Relaxed surfaces of AlMgITe2 (I-42d)

Miller indices refer to the conventional cell with roughly a = 6.0 Å, c = 37.6 Å. A slab's termination, or an adsorbate's site, needn't be the most stable one. Unless it was free, the lattice is the bulk crystal's, which may come from another functional.

A (001) slab (4 Al, 4 I, 4 Mg and 8 Te atoms), relaxed in r2SCAN+rVV10:
20
Lattice="5.9942 0 0 0 5.9942 0 0 0 33.2474" pbc="T T F"
I 1.488 1.561 7.014
Mg 2.701 0.33 8.913
Te 4.686 1.633 10.307
Te 1.395 4.343 10.307
Al 3.052 2.997 11.89
Al 0.035 5.975 11.897
Te 1.669 1.368 13.461
Te 4.386 4.636 13.481
Mg 0.036 2.996 14.984
I 4.413 1.499 16.624
I 1.65 4.496 16.624
Mg 0.036 0.001 18.263
Te 1.669 1.63 19.787
Te 4.386 4.355 19.767
Al 3.052 0 21.357
Al 0.035 3.016 21.351
Te 4.686 1.365 22.94
Te 1.395 4.648 22.94
Mg 2.701 2.667 24.334
I 1.488 1.436 26.234

A (001) slab (4 Al, 4 I, 4 Mg and 8 Te atoms), relaxed in r2SCAN+rVV10 with the first 10 atoms held:
20
Lattice="5.9942 0 0 0 5.9942 0 0 0 31.7313" pbc="T T F"
Mg 0 2.997 11.831
I 4.378 1.499 13.469
I 1.616 4.496 13.469
Mg 0 0 15.108
Te 1.637 1.636 16.624
Te 4.357 4.359 16.624
Al 2.997 0 18.201
Al 0 2.997 18.201
Te 4.633 1.36 19.779
Te 1.361 4.634 19.779
Te 4.588 1.588 7.179
Te 1.406 4.407 7.179
Al 0 0 8.763
Al 2.997 2.997 8.757
Te 1.649 1.353 10.366
Te 4.345 4.641 10.366
Mg 2.997 2.997 21.241
I 1.572 1.362 22.993
I 4.423 4.632 22.993
Mg 0 2.997 24.538

A (112) slab (12 Al, 12 I, 12 Mg and 24 Te atoms), relaxed in r2SCAN+rVV10 with the first 20 atoms held:
60
Lattice="8.4771 0 0 0 19.3962 0 0 0 25.8711" pbc="T T F"
Te 4.239 7.275 11.296
Te 2.118 16.973 11.296
Te 8.476 7.19 11.676
Te 6.359 16.888 11.676
Al 2.119 8.772 11.831
Al 6.358 8.772 11.831
Al 0 18.47 11.831
Al 4.239 18.47 11.831
I 6.441 3.709 12.784
I 8.394 13.408 12.784
I 2.036 3.673 12.946
I 4.322 13.371 12.946
Mg 4.239 5.29 13.223
Mg 2.119 14.988 13.223
Te 4.044 0.15 14.245
Te 0.195 0.15 14.243
Te 2.314 9.848 14.245
Te 6.163 9.848 14.243
Mg 6.358 1.63 14.575
Mg 0 11.328 14.575
Te 1.915 0.041 6.342
Te 4.442 9.739 6.342
Te 0.387 8.589 6.879
Te 5.97 18.287 6.879
Al 3.903 0.052 7.917
Al 6.383 9.022 7.925
Al 2.455 9.75 7.917
Al 8.452 18.72 7.925
I 6.043 6.354 8.071
I 0.315 16.052 8.071
I 1.882 4.502 8.434
I 4.476 14.2 8.434
Mg 0.199 6.604 8.966
Mg 6.159 16.302 8.966
Te 8.189 0.908 9.991
Te 6.646 10.606 9.991
Te 4.303 1.188 10.164
Te 2.055 10.886 10.164
Mg 1.907 2.579 10.453
Mg 4.451 12.277 10.453
Te 0.033 6.399 15.362
Te 6.325 16.097 15.362
Te 4.242 6.256 15.793
Te 2.116 15.954 15.793
Al 2.143 7.883 16.072
Al 6.373 7.852 16.066
Al 8.462 17.55 16.066
Al 4.215 17.581 16.072
Mg 0.009 4.29 17.041
Mg 6.348 13.988 17.041
I 6.279 2.789 17.085
I 0.079 12.487 17.085
I 2.258 3.179 17.957
I 4.099 12.877 17.957
Mg 2.037 0.375 18.085
Mg 4.32 10.073 18.085
Te 1.926 8.971 18.314
Te 4.432 18.669 18.314
Te 6.631 8.828 18.354
Te 8.204 18.526 18.354

A (107) slab (24 Al, 24 I, 24 Mg and 48 Te atoms), relaxed in r2SCAN+rVV10 with the first 42 atoms held:
120
Lattice="11.9884 0 0 -2.9971 28.2559 0 0 0 26.3658" pbc="T T F"
I 1.616 21.075 11.175
I 7.611 21.075 11.175
Te 1.637 25.311 11.601
Te 7.631 25.311 11.601
Al 2.997 27.583 11.677
Al 8.991 27.583 11.677
Te 4.359 1.393 11.937
Te 10.353 1.393 11.937
Mg 0 3.624 11.967
Mg 5.994 3.624 11.967
I 4.496 5.922 12.1
I 10.49 5.922 12.1
Te 4.633 10.07 12.606
Te 10.627 10.07 12.606
Al 0 12.342 12.681
Al 5.994 12.342 12.681
Te 4.357 14.41 12.94
Te 10.352 14.41 12.94
Mg 0 16.64 12.97
Mg 5.994 16.64 12.97
I -1.616 18.85 13.183
I 4.378 18.85 13.183
Mg 0 21.06 13.395
Mg 5.994 21.06 13.395
Te -1.637 23.29 13.425
Te 4.357 23.29 13.425
Al 0 25.357 13.685
Al 5.994 25.357 13.685
Te -1.361 27.629 13.76
Te 4.633 27.629 13.76
I 1.499 3.522 14.266
I 7.493 3.522 14.266
Mg 2.997 5.819 14.399
Mg 8.991 5.819 14.399
Te 1.361 8.05 14.428
Te 7.356 8.05 14.428
Al 2.997 10.117 14.689
Al 8.991 10.117 14.689
Te 1.637 12.388 14.764
Te 7.631 12.388 14.764
I 1.616 16.624 15.191
I 7.611 16.624 15.191
I 7.612 25.494 7.11
Te 4.613 5.731 7.166
Te 10.606 5.76 7.164
Te 4.367 1.491 7.467
Te 10.375 1.5 7.471
Al 5.561 3.638 8.139
Al 11.529 3.66 8.148
I 4.555 10.269 8.103
I 10.543 10.285 8.096
Te -1.379 18.752 8.055
Te 4.622 18.812 8.096
Te 4.369 14.59 8.485
Te 10.343 14.552 8.471
I -1.233 23.231 8.481
Mg -0.425 7.793 8.557
Mg 5.569 7.771 8.559
Al -0.442 16.696 9.119
Al 5.557 16.746 9.139
I 4.341 23.295 9.056
Mg 6.099 25.512 9.244
Mg -0.243 20.807 9.263
Mg 5.631 20.934 9.332
Te 4.315 27.671 9.417
Te -1.748 27.756 9.357
Al 2.996 1.498 9.645
Al 8.977 1.465 9.635
Te 1.631 3.814 9.731
Te 7.63 3.796 9.734
Mg -0.403 25.453 9.807
I 7.668 7.944 10.259
I 1.669 7.951 10.264
Mg 2.99 10.392 10.386
Mg 8.988 10.387 10.386
Te 1.277 12.54 10.377
Te 7.274 12.537 10.389
Al 2.966 14.55 10.645
Al 8.969 14.55 10.653
Te 1.621 16.875 10.731
Te 7.631 16.88 10.743
Te 1.638 20.819 15.622
Te 7.615 20.826 15.635
Al 2.975 23.15 15.713
Al 8.96 23.15 15.721
Te 1.281 25.163 15.977
Te 7.269 25.16 15.989
Mg 3 27.311 15.983
Mg 8.979 27.308 15.977
I 4.669 1.494 16.102
I 10.662 1.498 16.107
Mg 5.583 12.25 16.55
Te 4.628 5.629 16.634
Te 10.626 5.648 16.632
Al 5.992 7.946 16.72
Al -0.013 7.978 16.731
Te 10.31 10.028 16.949
Te 4.246 9.944 17.009
Mg -0.364 16.766 17.034
Mg 0.106 12.186 17.123
Mg 5.738 16.898 17.089
Al -0.437 20.952 17.226
Al 5.551 21.007 17.248
I 10.337 14.404 17.309
Mg 2.571 1.648 17.803
Mg 8.568 1.675 17.813
I 4.72 14.477 17.847
Te -1.624 23.109 17.879
Te 4.348 23.15 17.895
Al 2.537 5.781 18.217
Al 8.559 5.808 18.228
Te -1.375 18.888 18.268
Te 4.616 18.951 18.314
I -1.442 27.408 18.259
I 4.552 27.437 18.274
Te 1.384 7.941 18.895
Te 7.364 7.954 18.898
Te 1.613 3.68 19.198
Te 7.612 3.715 19.204
I 1.612 12.198 19.26

A (103) slab (8 Al, 8 I, 8 Mg and 16 Te atoms), relaxed in r2SCAN+rVV10 with the first 15 atoms held:
40
Lattice="5.9942 0 0 -2.9971 20.9545 0 0 0 25.3983" pbc="T T F"
Mg 0 5.754 10.695
Al 0 19.668 10.669
I 4.496 3.581 11.452
Te 1.36 10.557 11.47
Te -1.36 17.542 11.469
Al 2.997 8.548 12.022
Te 1.636 20.51 12.574
I -1.381 13.465 12.699
Te 1.636 6.421 12.824
Al 2.997 18.382 13.376
I 1.499 2.396 13.946
Te 4.634 9.389 13.929
Te 1.36 16.373 13.929
Mg 2.997 0.222 14.703
Al 0 7.262 14.73
Te 4.682 2.043 7
Te -1.365 11.847 8.336
Al 5.631 0.35 8.503
I 1.505 5.037 8.473
Te 1.305 19.009 8.459
Mg 3.162 2.93 9.107
I 1.42 14.618 9.561
Al -0.429 10.028 9.713
Te 4.259 7.787 9.799
Mg 2.54 16.993 9.855
Te 1.515 0.829 10.193
Mg 3.14 12.559 10.521
Mg 3.077 14.22 14.948
Te 4.515 5.136 15.199
I 1.429 12.108 15.376
Te -1.732 19.121 15.558
Al -0.498 16.833 15.667
Mg 3.067 10.037 16.221
Mg 0.141 3.119 16.341
I 4.58 0.849 16.85
Al 2.619 5.663 16.895
Te 1.308 7.907 16.91
Te -1.29 14.964 17.029
I -1.34 10.624 18.204
Te 1.832 3.817 18.342

A (105) slab (24 Al, 24 I, 24 Mg and 48 Te atoms), relaxed in r2SCAN+rVV10 with the first 46 atoms held:
120
Lattice="11.9884 0 0 -2.9971 24.1415 0 0 0 28.4187" pbc="T T F"
Te 4.634 5.146 11.575
Te 10.628 5.146 11.575
I 4.613 0.897 11.86
I 10.608 0.897 11.86
Te 1.637 20.791 12.144
Te 7.631 20.791 12.144
Al 2.997 18.538 12.447
Al 8.991 18.538 12.447
Te 1.361 16.457 12.534
Te 7.356 16.457 12.534
Mg 2.997 14.252 12.876
Mg 8.991 14.252 12.876
I 1.499 11.965 13.127
I 7.493 11.965 13.127
Te 1.636 7.79 13.318
Te 7.63 7.79 13.318
Al 2.997 5.537 13.622
Al 8.991 5.537 13.622
Te 1.36 3.455 13.71
Te 7.354 3.455 13.71
Mg 2.997 1.251 14.051
Mg 8.991 1.251 14.051
I -1.616 23.178 14.209
I 4.378 23.178 14.209
Mg 0 20.964 14.367
Mg 5.994 20.964 14.367
Te -1.637 18.76 14.709
Te 4.357 18.76 14.709
Al 0 16.678 14.797
Al 5.994 16.678 14.797
Te -1.361 14.425 15.101
Te 4.633 14.425 15.101
I 4.496 10.251 15.292
I 10.49 10.251 15.292
Mg 0 7.963 15.542
Mg 5.994 7.963 15.542
Te 4.359 5.758 15.885
Te 10.353 5.758 15.885
Al 0 3.677 15.972
Al 5.994 3.677 15.972
Te 4.634 1.425 16.275
Te 10.628 1.425 16.275
I 1.616 21.318 16.559
I 7.611 21.318 16.559
Te 1.637 17.07 16.844
Te 7.631 17.07 16.844
I 10.625 5.016 7.073
Te 4.832 0.354 7.264
Te 10.77 0.403 7.29
I 1.321 15.793 7.861
I 7.307 15.809 7.873
Te 1.275 20.276 7.862
Te 7.258 20.294 7.861
Al 2.65 22.452 8.357
Al 8.596 22.493 8.367
Te 7.777 11.549 8.458
Te 1.805 11.577 8.508
Mg 2.558 17.928 8.575
Mg 8.554 17.949 8.559
Te 7.283 7.232 9.031
Te 1.238 7.37 9.002
I 1.511 2.792 9.118
Mg 9.11 5.073 9.202
Mg 3.231 0.658 9.447
Mg 9.148 0.74 9.457
I 7.441 2.883 9.484
Al 8.58 9.461 9.484
Al 2.635 9.524 9.58
Mg 2.569 5.142 9.812
Te -1.489 22.608 10.114
Te 4.509 22.607 10.132
Al -0.069 20.403 10.155
Al 5.926 20.404 10.159
Te -1.384 18.133 10.379
Te 4.614 18.131 10.388
Mg 6.184 11.855 10.65
I -1.461 14.09 10.607
I 4.553 14.085 10.619
Mg 0.151 11.85 10.661
Al -0.082 7.417 11.331
Al 5.981 7.409 11.304
Te 4.538 9.599 11.319
Te 10.461 9.603 11.268
Te 7.534 12.616 17.099
Al 2.916 14.798 17.089
Al 8.977 14.807 17.114
Te 1.471 12.613 17.152
I 1.537 8.128 17.811
I 7.551 8.128 17.8
Mg 3.15 10.367 17.758
Mg 9.18 10.36 17.77
Te 1.617 4.083 18.031
Te 7.607 4.083 18.04
Al 2.929 1.81 18.26
Al 8.923 1.813 18.264
Te -1.485 23.749 18.287
Te 4.505 23.749 18.304
Mg 5.568 17.073 18.608
Al 5.633 12.691 18.84
Al -0.411 12.756 18.935
I -1.552 19.333 18.935
Mg 0.156 21.475 18.961
Mg 6.228 21.558 18.971
Mg 0.118 17.143 19.216
I 4.508 19.423 19.297
Te 4.236 14.845 19.417
Te -1.709 14.984 19.387
Mg -0.438 4.289 19.845
Mg 5.558 4.265 19.86
Te 4.803 10.638 19.912
Te -1.215 10.667 19.96
Al 2.603 23.863 20.052
Al 8.644 23.906 20.062
I 4.306 6.402 20.545
Te 4.261 1.921 20.558
Te 10.266 1.94 20.557
I 10.316 6.426 20.557
Te 1.778 21.811 21.128
Te 7.827 21.862 21.156
I 1.633 17.199 21.346

A (101) slab (8 Al, 8 I, 8 Mg and 16 Te atoms), relaxed in r2SCAN+rVV10 with the first 15 atoms held:
40
Lattice="5.9942 0 0 -2.9971 19.1632 0 0 0 26.0508" pbc="T T F"
Mg 2.997 15.639 11.006
Te 1.636 7.533 11.38
Al 0 18.694 11.49
Te -1.36 10.692 11.602
I 1.381 13.787 12.23
Te -1.36 16.881 12.859
Al 0 8.879 12.97
Te 4.633 0.877 13.08
Mg 2.997 11.934 13.454
I 1.499 3.989 13.594
Te 4.359 7.108 14.067
Al 2.997 18.226 14.45
Te 1.36 10.181 14.833
Mg 2.997 2.118 14.934
I -1.381 13.318 15.191
Te 4.788 1.83 7.065
I 1.614 5.197 7.561
Te 4.472 8.565 8.098
Mg 3.118 3.202 8.738
Mg -0.98 11.413 8.794
Te 1.853 11.451 8.764
Al 5.626 0.52 8.974
I -1.305 14.357 9.179
Mg -0.054 6.569 9.297
Te 1.369 17.47 9.597
Al 2.816 9.388 9.885
Te 1.561 1.462 10.421
I 4.533 4.617 10.725
Mg -0.023 5.151 15.461
Te 1.569 16.337 15.563
Al 2.946 8.385 15.966
Te 1.359 0.336 16.339
Al -0.179 8.434 16.306
I 4.365 3.518 16.918
Al -0.349 17.283 16.998
Te 1.455 6.669 17.269
Mg 3.119 14.531 17.293
Te 4.215 9.785 17.662
I 1.577 12.57 18.214
Te -1.213 16.014 18.908

A (106) slab (20 Al, 20 I, 20 Mg and 40 Te atoms), relaxed in r2SCAN+rVV10 with the first 40 atoms held:
100
Lattice="5.9942 0 0 0 52.2158 0 0 0 25.3695" pbc="T T F"
Te 4.359 6.845 11.505
Te 4.634 11.196 11.507
I 4.496 28.587 11.52
Te 4.357 46.006 11.506
Te 4.633 50.358 11.506
Mg 0 4.618 11.648
Al 0 8.925 11.606
I 4.613 15.452 11.606
Al 0 21.979 11.606
Mg 0 26.286 11.564
Al 0 35.033 11.606
Mg 0 39.34 11.564
I 4.378 41.56 11.606
Mg 0 43.78 11.648
Al 0 48.087 11.606
I 4.496 2.317 11.691
Te 4.634 19.709 11.705
Te 4.359 24.06 11.706
Te 4.633 32.762 11.706
Te 4.357 37.115 11.705
I 1.499 0.415 13.693
Mg 2.997 11.168 13.737
Te 1.36 17.833 13.679
Te 1.636 22.186 13.678
Te 1.361 30.888 13.678
Te 1.637 35.239 13.679
Mg 2.997 50.33 13.737
Al 2.997 6.861 13.779
I 1.381 13.388 13.779
Mg 2.997 15.608 13.82
Al 2.997 19.915 13.779
Mg 2.997 28.662 13.82
Al 2.997 32.969 13.779
I 1.616 39.496 13.779
Al 2.997 46.023 13.779
Te 1.636 4.59 13.879
Te 1.36 8.942 13.878
I 1.499 26.361 13.864
Te 1.637 43.752 13.878
Te 1.361 48.103 13.879
Te 4.584 41.071 6.528
Te 4.616 28.036 6.583
I 4.491 45.59 6.776
Te 4.612 2.094 6.933
I 4.579 19.718 7.207
I 4.606 32.63 7.206
Te 4.247 50.08 7.241
Te 4.375 23.832 7.25
Te 4.369 36.906 7.26
Mg 5.598 43.24 7.637
Al 5.536 39.11 7.748
Al 5.532 26.01 7.773
Mg 5.647 30.122 7.771
Al 5.571 0.065 7.911
Mg 4.988 47.707 8.471
Te 1.668 12.893 8.638
Mg 3.164 2.444 9.242
I 1.457 4.543 9.264
Mg 3.048 19.667 9.318
Te 1.311 21.912 9.344
Te 1.627 26.311 9.329
Te 1.295 35.038 9.32
Te 1.627 39.407 9.322
Te 1.418 8.735 9.441
I 1.377 17.434 9.363
Al 2.975 23.932 9.414
Mg 3.008 32.862 9.424
Al 2.958 37.072 9.404
I 1.607 43.677 9.386
Te 1.583 47.859 9.486
Al 2.874 50.191 9.497
I 1.653 30.489 9.578
Te 1.446 0.127 9.689
Mg 2.612 15.066 9.842
Al 2.612 10.952 9.89
Mg 5.586 35.225 15.441
Al 5.479 44.036 15.377
Al 5.579 4.904 15.476
Al 5.499 17.657 15.453
Mg 5.563 0.78 15.562
Mg 5.649 39.938 15.567
Mg 5.948 21.962 15.847
Te 4.41 7.09 15.946
I 4.499 11.171 15.925
I 4.677 24.486 15.887
Te 4.388 46.255 15.931
Al 0.011 30.94 15.985
I 4.502 50.493 16.035
Te 4.567 15.499 16.114
Te 4.208 19.848 16.145
Te 4.634 28.66 16.066
Te 4.242 32.996 16.105
I 4.62 37.541 16.508
Te 4.635 2.927 16.728
Te 4.567 42.069 16.652
Mg 2.461 24.719 17.405
Al 2.553 28.903 17.643
Te 1.383 31.131 18.149
I 1.475 22.312 18.174
Te 1.59 26.889 18.716

A (102) slab (16 Al, 16 I, 16 Mg and 32 Te atoms), relaxed in r2SCAN+rVV10 with the first 32 atoms held:
80
Lattice="5.9942 0 0 0 39.7078 0 0 0 27.9174" pbc="T T F"
Te 1.36 17.034 11.923
Te 1.361 26.961 11.922
Mg 0 21.898 12.035
Mg 0 31.825 12.035
Te 1.636 7.024 12.186
Te 1.637 36.805 12.184
Te 4.633 0.188 12.874
Te 4.634 10.115 12.876
Mg 2.997 15.095 13.025
Mg 2.997 25.022 13.025
Te 4.359 19.959 13.138
Te 4.357 29.886 13.137
I 1.499 3.189 13.846
Al 0 8.117 13.959
I 1.381 13.081 13.959
Al 0 18.044 13.959
Al 0 27.971 13.959
I 1.616 32.935 13.959
Al 0 37.898 13.959
I 1.499 22.972 14.071
Te 4.359 6.203 14.779
Te 4.357 35.983 14.78
Mg 2.997 1.14 14.893
Mg 2.997 11.067 14.893
Te 4.634 16.046 15.042
Te 4.633 25.973 15.043
Te 1.636 19.137 15.732
Te 1.637 29.064 15.733
Mg 0 4.263 15.882
Mg 0 34.044 15.882
Te 1.36 9.127 15.994
Te 1.361 38.908 15.995
Te 4.88 1.943 7.022
Te 5.083 11.889 7.049
I 1.669 5.16 7.987
I 1.634 34.96 8.107
Al 5.635 0.328 8.745
Al 5.781 10.165 8.704
Mg 3.146 2.924 8.86
Te 4.377 8.02 9.033
Mg 3.422 12.52 9.065
Te 4.303 37.826 9.056
Te 1.545 20.953 9.945
Te 1.587 30.914 9.941
Mg 0.076 35.807 10.023
Mg 0.117 5.984 10.072
Te 1.534 1.12 10.331
Te 1.567 10.974 10.388
I 4.475 14.356 10.766
I 4.548 24.043 11.001
I 4.458 4.092 11.091
I 4.423 33.869 11.15
Al 2.994 38.776 11.129
Al 3.068 8.928 11.173
Al 2.518 19.311 11.48
Al 2.499 29.251 11.459
Al 2.529 36.653 16.431
Al 2.524 6.865 16.461
I 4.674 12.173 16.703
Al 2.957 17.109 16.802
I 4.484 22.071 16.839
Al 2.909 26.984 16.769
I 4.54 2.135 16.926
I 4.341 32.123 17.177
Mg 5.513 29.758 17.274
Te 1.599 15.043 17.6
Te 1.473 24.954 17.594
Mg 0.017 19.981 17.835
Te 1.55 5.208 17.97
Te 1.541 35 17.965
Te 4.344 18.015 18.865
Te 4.228 27.943 18.879
Mg 3.227 12.971 19.035
Mg 3.117 23.051 19.046
Al 5.664 15.738 19.166
Al 5.579 25.691 19.19
I 1.66 10.939 19.54
I 1.529 20.991 19.926
Te 4.835 14.215 20.885
Te 4.694 24.232 20.953
